Relaxed surfaces of CsAlO2 (I4/mmm)

Miller indices refer to the conventional cell with roughly a = 9.9 Å, c = 5.8 Å. A slab's termination, or an adsorbate's site, needn't be the most stable one. Unless it was free, the lattice is the bulk crystal's, which may come from another functional.

A (110) slab (8 Al, 8 Cs and 16 O atoms), relaxed in r2SCAN:
32
Lattice="5.6847 0 0 2.8423 7.1168 0 0 0 30.6135" pbc="T T F"
O 4.557 0 8.689
Cs 5.831 2.338 9.093
Cs 2.989 4.779 9.093
Al 3.306 0 9.795
O 2.692 1.497 10.33
O 5.535 5.62 10.33
O 4.193 3.535 11.72
O 7.036 3.581 11.72
Al 2.754 2.497 11.775
Al 5.597 4.62 11.775
O 2.767 1.499 13.249
O 5.61 5.618 13.249
Cs 5.61 2.204 13.953
Cs 2.767 4.913 13.953
Al 2.765 0 14.201
O 1.345 0 15.308
O 4.187 0 15.306
Al 5.607 0 16.413
Cs 2.767 2.204 16.661
Cs 5.61 4.913 16.661
O 5.61 1.499 17.365
O 2.767 5.618 17.365
Al 5.597 2.497 18.839
Al 2.754 4.62 18.839
O 7.036 3.535 18.893
O 4.193 3.581 18.893
O 5.535 1.497 20.283
O 2.692 5.62 20.283
Al 0.464 0 20.818
Cs 2.989 2.338 21.521
Cs 5.831 4.779 21.521
O 1.715 0 21.924

A (110) slab (8 Al, 8 Cs and 16 O atoms), relaxed in r2SCAN with the first 13 atoms held:
32
Lattice="5.6847 0 0 2.8423 7.1168 0 0 0 29.1244" pbc="T T F"
O 5.685 1.489 12.328
O 2.842 5.628 12.328
Al 5.685 2.45 13.818
O 1.421 3.558 13.818
O 4.264 3.558 13.818
Al 2.842 4.667 13.818
O 5.685 1.489 15.307
O 2.842 5.628 15.307
Cs 2.842 2.22 16.037
Cs 5.685 4.897 16.037
Al 0 0 16.268
O 1.421 0 17.376
O 4.264 0 17.376
Cs 5.685 2.053 8.169
Cs 2.842 5.064 8.169
O 2.842 1.552 8.37
O 5.685 5.564 8.37
Al 2.842 0 9.208
O 1.397 0 10.265
O 4.288 0 10.265
Al 0 0 11.343
Cs 2.842 2.334 11.379
Cs 5.685 4.783 11.379
Al 2.842 0 18.454
Cs 5.685 2.16 18.634
Cs 2.842 4.957 18.634
O 2.842 1.469 19.486
O 5.685 5.647 19.486
Al 2.842 2.614 20.783
Al 5.685 4.503 20.783
O 1.421 3.558 20.967
O 4.264 3.558 20.967

A (310) slab (16 Al, 16 Cs and 32 O atoms), relaxed in r2SCAN with the first 22 atoms held:
64
Lattice="5.6847 0 0 2.8423 15.9136 0 0 0 29.1109" pbc="T T F"
O 2.842 4.367 12.298
Cs 2.842 11.738 12.759
O 4.264 14.322 12.964
O 7.106 14.322 12.964
Cs 2.842 0.993 13.169
O 2.842 8.363 13.63
Cs 5.685 9.343 13.957
Al 2.842 14.818 13.955
O 5.685 0.666 14.149
Al 2.842 4.174 14.06
O 1.421 3.183 14.555
O 4.264 3.183 14.555
O 2.842 5.699 14.962
Al 5.685 2.191 15.051
Al 2.842 7.461 15.155
Cs 5.685 12.936 15.154
O 2.842 13.916 15.481
Cs 5.685 5.373 15.942
O 1.421 7.957 16.147
O 4.264 7.957 16.147
Cs 2.842 10.541 16.352
O 5.685 1.998 16.813
Cs 2.86 2.409 7.938
O 5.699 2.539 8.518
Cs 2.958 10.47 8.537
O 7.775 13.095 8.661
Al 5.694 4.044 9.246
O 5.67 11.236 9.438
Al 6.309 12.845 9.418
Cs 5.696 7.462 9.648
O 1.446 4.787 9.776
O 4.254 4.781 9.78
Cs 2.959 15.375 10.019
O 5.664 14.117 10.395
Al 2.849 5.273 10.771
O 2.848 7.01 10.96
Al 5.677 10.51 11.052
O 4.25 9.511 11.323
O 7.108 9.504 11.319
Al 2.839 8.525 11.837
Cs 5.686 3.193 12.048
O 5.719 11.929 12.128
Al 5.678 13.712 12.115
Al 5.678 8.567 16.996
O 5.719 10.35 16.983
Cs 2.844 3.173 17.063
Al 2.839 13.754 17.274
O 4.25 12.768 17.788
O 7.108 12.775 17.792
Al 5.677 11.769 18.059
O 2.848 15.269 18.151
Al 5.691 1.092 18.34
O 5.664 8.162 18.715
Cs 2.959 6.904 19.092
O 1.412 1.584 19.331
O 4.288 1.578 19.335
Cs 5.696 14.817 19.463
Al 6.309 9.434 19.693
O 5.67 11.043 19.672
Al 2.852 2.321 19.865
O 2.09 9.184 20.45
O 2.856 3.827 20.593
Cs 2.958 11.809 20.574
Cs 5.702 3.957 21.173

A (101) slab (12 Al, 12 Cs and 24 O atoms), relaxed in r2SCAN with the first 20 atoms held:
48
Lattice="7.6634 0 0 1.0542 7.5905 0 0 0 31.2292" pbc="T T F"
Cs 4.548 1.449 13.14
O 7.136 2.877 13.14
Cs 2.061 4.305 13.14
O 3.832 6.673 13.14
O 5.226 4.551 14.579
Cs 1.007 0.877 14.683
Al 6.609 3.458 14.763
Al 4.334 6.071 14.763
O 6.082 1.959 15.615
O 7.992 4.166 15.615
O 2.777 5.755 15.615
O 5.226 7.343 15.615
Al 5.555 0.461 16.467
Cs 3.494 3.042 16.546
Al 1.221 5.439 16.467
O 7.992 6.959 16.65
O 5.028 1.041 18.089
Cs 7.616 2.469 18.089
O 1.723 4.837 18.089
Cs 3.494 7.204 18.089
Cs 7.355 5.638 6.821
O 1.565 4.675 8.186
Cs 1.901 1.902 8.736
O 7.359 6.293 9.632
Al 1.148 5.178 9.799
Al 5.537 0.05 10.315
O 0.542 3.725 10.649
O 4.91 7.55 10.627
O 6.367 1.47 10.737
O 2.395 6.007 10.734
Cs 5.246 4.488 11.026
Al 3.333 7.244 11.531
Al 7.726 2.303 11.567
O 1.443 1.205 11.69
O 3.108 2.657 19.508
Al 4.513 1.616 19.707
Al 2.217 4.164 19.661
Cs 7.982 6.818 19.919
O 5.858 2.345 20.549
O 3.216 5.404 20.487
O 4.015 0.104 20.632
O 0.734 3.91 20.564
Al 4.734 6.031 20.925
Al 6.88 3.523 21.443
O 6.006 5.102 21.51
Cs 2.334 2.845 22.749
O 7.316 2.81 22.957
Cs 5.775 0.739 23.235

A (100) slab (12 Al, 12 Cs and 24 O atoms), relaxed in r2SCAN:
48
Lattice="5.6847 0 0 0 10.0646 0 0 0 31.477" pbc="T T F"
Cs 0 7.35 7.71
O 2.842 7.21 8.239
Cs 2.842 10.017 9.5
Al 2.842 6.859 9.903
O 2.842 5.067 10.337
Al 2.842 3.373 10.367
O 1.409 2.523 10.678
O 4.276 2.523 10.678
O 1.413 7.564 10.729
O 4.271 7.564 10.729
O 0 0.017 11.079
Cs 0 5.115 11.342
Al 0 1.703 11.435
Al 0 8.371 11.45
O 0 2.117 13.188
Cs 2.842 7.007 13.195
O 0 7.999 13.215
Cs 2.842 3.097 13.348
Al 0 1.73 14.921
Al 0 8.339 14.947
Cs 0 5.065 15.106
O 0 0.013 15.333
O 1.421 2.516 15.738
O 4.264 2.516 15.738
O 1.421 7.548 15.738
O 4.264 7.548 15.738
O 2.842 5.019 16.144
Cs 2.842 10.032 16.37
Al 2.842 6.758 16.53
Al 2.842 3.303 16.555
Cs 0 1.935 18.129
O 2.842 2.915 18.289
O 2.842 7.098 18.262
Cs 0 8.09 18.282
Al 2.842 3.33 20.042
Al 2.842 6.726 20.027
Cs 2.842 9.982 20.135
O 2.842 5.016 20.398
O 1.429 7.533 20.748
O 4.256 7.533 20.748
O 1.433 2.51 20.799
O 4.251 2.51 20.799
Al 0 1.659 21.11
O 0 10.03 21.139
Al 0 8.238 21.573
Cs 0 5.08 21.977
O 0 7.887 23.238
Cs 2.842 7.747 23.767
